Relaxed crystal structures

Rb2AgBiBr6 (Fm-3m), relaxed in r2SCAN:
{"group": "Fm-3m", "cell": {"a": 11.282}, "sites": [["Rb", "8c", 0.25, 0.25, 0.25], ["Ag", "4a", 0, 0, 0], ["Bi", "4b", 0.5, 0.5, 0.5], ["Br", "24e", 0.2477, 0, 0]]}

Rb6Ag2OS (Fm-3m), relaxed in r2SCAN:
{"group": "Fm-3m", "cell": {"a": 11.879}, "sites": [["Ag", "8c", 0.25, 0.25, 0.25], ["O", "4a", 0, 0, 0], ["S", "4b", 0.5, 0.5, 0.5], ["Rb", "24e", 0.2328, 0, 0]]}

Rb3AgO (Pm-3m), relaxed in r2SCAN:
{"group": "Pm-3m", "cell": {"a": 5.581}, "sites": [["Ag", "1a", 0, 0, 0], ["O", "1b", 0.5, 0.5, 0.5], ["Rb", "3c", 0, 0.5, 0.5]]}

Cs2AgScI6 (Fm-3m), relaxed in r2SCAN:
{"group": "Fm-3m", "cell": {"a": 11.855}, "sites": [["Cs", "8c", 0.25, 0.25, 0.25], ["Ag", "4a", 0, 0, 0], ["Sc", "4b", 0.5, 0.5, 0.5], ["I", "24e", 0.2557, 0, 0]]}

Tl2AgScI6 (Fm-3m), relaxed in r2SCAN:
{"group": "Fm-3m", "cell": {"a": 11.67}, "sites": [["Tl", "8c", 0.25, 0.25, 0.25], ["Ag", "4a", 0, 0, 0], ["Sc", "4b", 0.5, 0.5, 0.5], ["I", "24e", 0.2543, 0, 0]]}

Cs2AgAsBr6 (Fm-3m), relaxed in r2SCAN:
{"group": "Fm-3m", "cell": {"a": 10.964}, "sites": [["Cs", "8c", 0.25, 0.25, 0.25], ["Ag", "4a", 0, 0, 0], ["As", "4b", 0.5, 0.5, 0.5], ["Br", "24e", 0.2567, 0, 0]]}

Cs2AgSbF6 (Fm-3m), relaxed in r2SCAN:
{"group": "Fm-3m", "cell": {"a": 9.262}, "sites": [["Cs", "8c", 0.25, 0.25, 0.25], ["Ag", "4a", 0, 0, 0], ["Sb", "4b", 0.5, 0.5, 0.5], ["F", "24e", 0.2629, 0, 0]]}
